Relaxed crystal structures

(NSeS)(NS2)7(AsF6)8 (Cm), relaxed in rev-vdW-DF2:
{"group": "Cm", "cell": {"a": 18.967, "b": 12.788, "c": 14.068, "beta": 131.36}, "sites": [["As", "2a", 0, 0, 0], ["As", "2a", 0.2486, 0, 0.5007], ["As", "2a", 0.4987, 0, 0.002], ["As", "2a", 0.7498, 0, 0.4973], ["As", "4b", 0.2507, 0.2471, 0.0015], ["As", "4b", 0.4991, 0.2515, 0.4994], ["N", "2a", 0.1239, 0, 0.75], ["N", "2a", 0.3761, 0, 0.2543], ["N", "2a", 0.6263, 0, 0.7476], ["N", "2a", 0.8738, 0, 0.2476], ["N", "4b", 0.1249, 0.2491, 0.2506], ["N", "4b", 0.374, 0.2507, 0.7493], ["Se", "2a", 0.5837, 0, 0.8195], ["S", "2a", 0.0857, 0, 0.8153], ["S", "2a", 0.1622, 0, 0.6846], ["S", "2a", 0.3375, 0, 0.3191], ["S", "2a", 0.4147, 0, 0.1894], ["S", "2a", 0.6647, 0, 0.6824], ["S", "2a", 0.8357, 0, 0.3131], ["S", "2a", 0.9121, 0, 0.1823], ["S", "4b", 0.0861, 0.2495, 0.3153], ["S", "4b", 0.1638, 0.2487, 0.186], ["S", "4b", 0.3347, 0.2516, 0.8133], ["S", "4b", 0.4131, 0.2502, 0.685], ["F", "2a", 0.1197, 0, 0.1377], ["F", "2a", 0.1291, 0, 0.3626], ["F", "2a", 0.3683, 0, 0.6391], ["F", "2a", 0.3787, 0, 0.8657], ["F", "2a", 0.6191, 0, 0.1372], ["F", "2a", 0.6298, 0, 0.3605], ["F", "2a", 0.8698, 0, 0.6345], ["F", "2a", 0.8803, 0, 0.8622], ["F", "4b", 0.0195, 0.4025, 0.9335], ["F", "4b", 0.021, 0.1508, 0.4328], ["F", "4b", 0.0214, 0.346, 0.4331], ["F", "4b", 0.0221, 0.0977, 0.9337], ["F", "4b", 0.1188, 0.2483, 0.6371], ["F", "4b", 0.1307, 0.2464, 0.8645], ["F", "4b", 0.2263, 0.0977, 0.5667], ["F", "4b", 0.2283, 0.4022, 0.5642], ["F", "4b", 0.2294, 0.1501, 0.0693], ["F", "4b", 0.2286, 0.3452, 0.0676], ["F", "4b", 0.2714, 0.0976, 0.4351], ["F", "4b", 0.2713, 0.4024, 0.4302], ["F", "4b", 0.2721, 0.3443, 0.9339], ["F", "4b", 0.2727, 0.1491, 0.9354], ["F", "4b", 0.3706, 0.248, 0.1388], ["F", "4b", 0.3793, 0.2513, 0.3617], ["F", "4b", 0.4769, 0.1539, 0.5656], ["F", "4b", 0.4768, 0.349, 0.5657], ["F", "4b", 0.4783, 0.0978, 0.0697], ["F", "4b", 0.4778, 0.4024, 0.0662]]}

Po(NS)(NS2)7(AsF6)8 (Cm), relaxed in rev-vdW-DF2:
{"group": "Cm", "cell": {"a": 19.078, "b": 12.767, "c": 14.174, "beta": 131.34}, "sites": [["As", "2a", 0, 0, 0], ["As", "2a", 0.2435, 0, 0.5004], ["As", "2a", 0.4935, 0, 0.0049], ["As", "2a", 0.7485, 0, 0.4889], ["As", "4b", 0.2507, 0.2424, 0.0031], ["As", "4b", 0.4956, 0.2548, 0.4959], ["N", "2a", 0.1203, 0, 0.7488], ["N", "2a", 0.3763, 0, 0.261], ["N", "2a", 0.628, 0, 0.7386], ["N", "2a", 0.8707, 0, 0.2415], ["N", "4b", 0.1237, 0.2473, 0.2509], ["N", "4b", 0.3706, 0.253, 0.7457], ["Po", "2a", 0.5738, 0, 0.8186], ["S", "2a", 0.0822, 0, 0.8135], ["S", "2a", 0.1584, 0, 0.684], ["S", "2a", 0.3369, 0, 0.3242], ["S", "2a", 0.4155, 0, 0.1978], ["S", "2a", 0.6685, 0, 0.6767], ["S", "2a", 0.8333, 0, 0.307], ["S", "2a", 0.9086, 0, 0.1764], ["S", "4b", 0.0845, 0.2488, 0.3142], ["S", "4b", 0.1633, 0.2458, 0.188], ["S", "4b", 0.328, 0.259, 0.8046], ["S", "4b", 0.4131, 0.2477, 0.6865], ["F", "2a", 0.1184, 0, 0.1384], ["F", "2a", 0.1262, 0, 0.3602], ["F", "2a", 0.3615, 0, 0.6422], ["F", "2a", 0.3742, 0, 0.8721], ["F", "2a", 0.6143, 0, 0.1333], ["F", "2a", 0.6289, 0, 0.3537], ["F", "2a", 0.8677, 0, 0.6251], ["F", "2a", 0.8818, 0, 0.8613], ["F", "4b", 0.0117, 0.4027, 0.9322], ["F", "4b", 0.0185, 0.1472, 0.4312], ["F", "4b", 0.0192, 0.3424, 0.4313], ["F", "4b", 0.0234, 0.098, 0.9359], ["F", "4b", 0.1141, 0.2452, 0.634], ["F", "4b", 0.1313, 0.241, 0.8668], ["F", "4b", 0.219, 0.098, 0.5629], ["F", "4b", 0.2272, 0.3415, 0.0667], ["F", "4b", 0.2275, 0.4016, 0.555], ["F", "4b", 0.2296, 0.1464, 0.0715], ["F", "4b", 0.2695, 0.4025, 0.4216], ["F", "4b", 0.27, 0.0975, 0.4396], ["F", "4b", 0.2715, 0.3394, 0.9352], ["F", "4b", 0.273, 0.1438, 0.9389], ["F", "4b", 0.3696, 0.245, 0.1397], ["F", "4b", 0.377, 0.2545, 0.3578], ["F", "4b", 0.4719, 0.1568, 0.5595], ["F", "4b", 0.4724, 0.3522, 0.5606], ["F", "4b", 0.4762, 0.4023, 0.0639], ["F", "4b", 0.4769, 0.0984, 0.0748]]}

Nb(NS2)8(AsF6)7F6 (C2/m), relaxed in rev-vdW-DF2:
{"group": "C2/m", "cell": {"a": 18.988, "b": 12.806, "c": 14.062, "beta": 131.36}, "sites": [["Nb", "2a", 0, 0, 0], ["As", "2b", 0, 0.5, 0], ["As", "4e", 0.25, 0.25, 0], ["As", "4h", 0, 0.2497, 0.5], ["As", "4i", 0.2484, 0, 0.4963], ["N", "4i", 0.126, 0, 0.748], ["N", "4i", 0.3763, 0, 0.2502], ["N", "8j", 0.1268, 0.2535, 0.2525], ["S", "4i", 0.0874, 0, 0.8128], ["S", "4i", 0.1643, 0, 0.6827], ["S", "4i", 0.3379, 0, 0.3154], ["S", "4i", 0.4138, 0, 0.184], ["S", "8j", 0.0877, 0.2534, 0.3167], ["S", "8j", 0.1657, 0.2539, 0.188], ["F", "4i", 0.1289, 0, 0.358], ["F", "4i", 0.131, 0, 0.1462], ["F", "4i", 0.3678, 0, 0.6349], ["F", "4i", 0.3803, 0, 0.8623], ["F", "8j", 0.0215, 0.1056, 0.925], ["F", "8j", 0.0216, 0.1522, 0.433], ["F", "8j", 0.0217, 0.3472, 0.4332], ["F", "8j", 0.0219, 0.4025, 0.9335], ["F", "8j", 0.1198, 0.2497, 0.6372], ["F", "8j", 0.1303, 0.2504, 0.8627], ["F", "8j", 0.2257, 0.0974, 0.5621], ["F", "8j", 0.2282, 0.1523, 0.0666], ["F", "8j", 0.2285, 0.3474, 0.0673], ["F", "8j", 0.2288, 0.4024, 0.569]]}

Bi(NS2)8(AsF6)7F6 (C2/m), relaxed in rev-vdW-DF2:
{"group": "C2/m", "cell": {"a": 19.012, "b": 12.83, "c": 14.09, "beta": 131.33}, "sites": [["Bi", "2a", 0, 0, 0], ["As", "2b", 0, 0.5, 0], ["As", "4e", 0.25, 0.25, 0], ["As", "4h", 0, 0.2499, 0.5], ["As", "4i", 0.2476, 0, 0.4943], ["N", "4i", 0.1266, 0, 0.7462], ["N", "4i", 0.3765, 0, 0.2501], ["N", "8j", 0.1282, 0.2555, 0.2543], ["S", "4i", 0.0879, 0, 0.8108], ["S", "4i", 0.1647, 0, 0.6809], ["S", "4i", 0.339, 0, 0.3161], ["S", "4i", 0.4134, 0, 0.1831], ["S", "8j", 0.089, 0.2556, 0.3181], ["S", "8j", 0.167, 0.2555, 0.1897], ["F", "4i", 0.1286, 0, 0.356], ["F", "4i", 0.1394, 0, 0.1529], ["F", "4i", 0.3666, 0, 0.6332], ["F", "4i", 0.3805, 0, 0.8623], ["F", "8j", 0.0224, 0.1114, 0.9198], ["F", "8j", 0.0217, 0.1528, 0.4333], ["F", "8j", 0.0219, 0.3474, 0.4335], ["F", "8j", 0.0222, 0.4027, 0.9339], ["F", "8j", 0.1195, 0.2501, 0.6371], ["F", "8j", 0.1303, 0.2497, 0.8636], ["F", "8j", 0.2245, 0.0972, 0.5596], ["F", "8j", 0.2293, 0.1526, 0.0677], ["F", "8j", 0.2286, 0.3473, 0.0673], ["F", "8j", 0.229, 0.4025, 0.5701]]}

Sb(NS2)8(AsF6)7F6 (C2/m), relaxed in rev-vdW-DF2:
{"group": "C2/m", "cell": {"a": 18.99, "b": 12.806, "c": 14.074, "beta": 131.32}, "sites": [["Sb", "2a", 0, 0, 0], ["As", "2b", 0, 0.5, 0], ["As", "4e", 0.25, 0.25, 0], ["As", "4h", 0, 0.2497, 0.5], ["As", "4i", 0.2485, 0, 0.4965], ["N", "4i", 0.1262, 0, 0.7476], ["N", "4i", 0.3764, 0, 0.2504], ["N", "8j", 0.1269, 0.2534, 0.2526], ["S", "4i", 0.0876, 0, 0.8123], ["S", "4i", 0.1646, 0, 0.6825], ["S", "4i", 0.3384, 0, 0.316], ["S", "4i", 0.4138, 0, 0.184], ["S", "8j", 0.0879, 0.2534, 0.3168], ["S", "8j", 0.1657, 0.2535, 0.188], ["F", "4i", 0.1291, 0, 0.359], ["F", "4i", 0.131, 0, 0.147], ["F", "4i", 0.368, 0, 0.6345], ["F", "4i", 0.3804, 0, 0.8624], ["F", "8j", 0.0223, 0.1057, 0.9257], ["F", "8j", 0.0218, 0.1523, 0.4333], ["F", "8j", 0.0219, 0.3472, 0.4334], ["F", "8j", 0.022, 0.4025, 0.9337], ["F", "8j", 0.1196, 0.2497, 0.6372], ["F", "8j", 0.1302, 0.2497, 0.8634], ["F", "8j", 0.2263, 0.0975, 0.5627], ["F", "8j", 0.2285, 0.3474, 0.0672], ["F", "8j", 0.229, 0.1524, 0.0675], ["F", "8j", 0.229, 0.4024, 0.5692]]}

(NS2)7(NTeS)(AsF6)8 (Cm), relaxed in rev-vdW-DF2:
{"group": "Cm", "cell": {"a": 19.053, "b": 12.792, "c": 14.139, "beta": 131.4}, "sites": [["As", "2a", 0, 0, 0], ["As", "2a", 0.2455, 0, 0.5012], ["As", "2a", 0.4951, 0, 0.0044], ["As", "2a", 0.7493, 0, 0.4916], ["As", "4b", 0.2511, 0.2432, 0.0034], ["As", "4b", 0.4969, 0.2542, 0.4977], ["N", "2a", 0.1218, 0, 0.7497], ["N", "2a", 0.3771, 0, 0.2603], ["N", "2a", 0.628, 0, 0.7412], ["N", "2a", 0.8716, 0, 0.2432], ["N", "4b", 0.124, 0.2478, 0.251], ["N", "4b", 0.3716, 0.2524, 0.7473], ["Te", "2a", 0.5787, 0, 0.8193], ["S", "2a", 0.0839, 0, 0.8148], ["S", "2a", 0.1597, 0, 0.6845], ["S", "2a", 0.3381, 0, 0.324], ["S", "2a", 0.416, 0, 0.1964], ["S", "2a", 0.6673, 0, 0.6773], ["S", "2a", 0.8339, 0, 0.3086], ["S", "2a", 0.9097, 0, 0.1781], ["S", "4b", 0.0851, 0.2488, 0.3149], ["S", "4b", 0.1632, 0.2468, 0.1874], ["S", "4b", 0.3306, 0.2558, 0.8085], ["S", "4b", 0.4124, 0.2498, 0.6857], ["F", "2a", 0.1189, 0, 0.1383], ["F", "2a", 0.1273, 0, 0.3615], ["F", "2a", 0.364, 0, 0.6418], ["F", "2a", 0.3754, 0, 0.8706], ["F", "2a", 0.6159, 0, 0.1351], ["F", "2a", 0.6295, 0, 0.3559], ["F", "2a", 0.8688, 0, 0.6282], ["F", "2a", 0.8812, 0, 0.8615], ["F", "4b", 0.0138, 0.4026, 0.9331], ["F", "4b", 0.0195, 0.1478, 0.4326], ["F", "4b", 0.0201, 0.3427, 0.4324], ["F", "4b", 0.0229, 0.0978, 0.9352], ["F", "4b", 0.1158, 0.2458, 0.6359], ["F", "4b", 0.1314, 0.2418, 0.8667], ["F", "4b", 0.2217, 0.0978, 0.5648], ["F", "4b", 0.2281, 0.3417, 0.0679], ["F", "4b", 0.2283, 0.4019, 0.5581], ["F", "4b", 0.2302, 0.1469, 0.0717], ["F", "4b", 0.2703, 0.4026, 0.4243], ["F", "4b", 0.2706, 0.0974, 0.4386], ["F", "4b", 0.2718, 0.3402, 0.9354], ["F", "4b", 0.2733, 0.1451, 0.9385], ["F", "4b", 0.3704, 0.2455, 0.1402], ["F", "4b", 0.3779, 0.254, 0.3595], ["F", "4b", 0.4737, 0.1562, 0.5619], ["F", "4b", 0.474, 0.3512, 0.5631], ["F", "4b", 0.4775, 0.098, 0.074], ["F", "4b", 0.4767, 0.4024, 0.0646]]}

Ta(NS2)8(AsF6)7F6 (C2/m), relaxed in rev-vdW-DF2:
{"group": "C2/m", "cell": {"a": 18.989, "b": 12.806, "c": 14.067, "beta": 131.34}, "sites": [["Ta", "2a", 0, 0, 0], ["As", "2b", 0, 0.5, 0], ["As", "4e", 0.25, 0.25, 0], ["As", "4h", 0, 0.2496, 0.5], ["As", "4i", 0.2482, 0, 0.4959], ["N", "4i", 0.1262, 0, 0.7478], ["N", "4i", 0.3763, 0, 0.2502], ["N", "8j", 0.127, 0.2539, 0.2528], ["S", "4i", 0.0875, 0, 0.8124], ["S", "4i", 0.1646, 0, 0.6826], ["S", "4i", 0.3381, 0, 0.3154], ["S", "4i", 0.4139, 0, 0.1839], ["S", "8j", 0.0878, 0.2537, 0.3168], ["S", "8j", 0.166, 0.2544, 0.1885], ["F", "4i", 0.1288, 0, 0.3576], ["F", "4i", 0.1314, 0, 0.1462], ["F", "4i", 0.3675, 0, 0.6345], ["F", "4i", 0.3803, 0, 0.8624], ["F", "8j", 0.0212, 0.1058, 0.9245], ["F", "8j", 0.0216, 0.1522, 0.433], ["F", "8j", 0.0217, 0.3472, 0.4331], ["F", "8j", 0.022, 0.4025, 0.9336], ["F", "8j", 0.1198, 0.2497, 0.6371], ["F", "8j", 0.1303, 0.2502, 0.8629], ["F", "8j", 0.2254, 0.0974, 0.5616], ["F", "8j", 0.2284, 0.1522, 0.0667], ["F", "8j", 0.2284, 0.3472, 0.0674], ["F", "8j", 0.2288, 0.4024, 0.5692]]}

(NS2)8(AsF6)7(PF6) (C2/m), relaxed in rev-vdW-DF2:
{"group": "C2/m", "cell": {"a": 18.895, "b": 12.734, "c": 14.012, "beta": 131.33}, "sites": [["As", "2a", 0, 0, 0], ["As", "4e", 0.25, 0.25, 0], ["As", "4h", 0, 0.2499, 0.5], ["As", "4i", 0.249, 0, 0.4977], ["P", "2b", 0, 0.5, 0], ["N", "4i", 0.126, 0, 0.7504], ["N", "4i", 0.3759, 0, 0.2481], ["N", "8j", 0.1236, 0.2525, 0.2481], ["S", "4i", 0.0865, 0, 0.8146], ["S", "4i", 0.1652, 0, 0.6857], ["S", "4i", 0.337, 0, 0.313], ["S", "4i", 0.4146, 0, 0.1829], ["S", "8j", 0.0852, 0.2523, 0.3138], ["S", "8j", 0.1621, 0.2527, 0.1827], ["F", "4i", 0.1204, 0, 0.1372], ["F", "4i", 0.1287, 0, 0.3605], ["F", "4i", 0.3694, 0, 0.6353], ["F", "4i", 0.3888, 0, 0.8719], ["F", "8j", 0.0205, 0.409, 0.9382], ["F", "8j", 0.0215, 0.098, 0.9326], ["F", "8j", 0.0216, 0.1519, 0.4327], ["F", "8j", 0.0217, 0.348, 0.4328], ["F", "8j", 0.1204, 0.2499, 0.6374], ["F", "8j", 0.13, 0.2495, 0.8617], ["F", "8j", 0.2271, 0.348, 0.0659], ["F", "8j", 0.2276, 0.098, 0.5652], ["F", "8j", 0.2279, 0.152, 0.0666], ["F", "8j", 0.2293, 0.402, 0.5695]]}
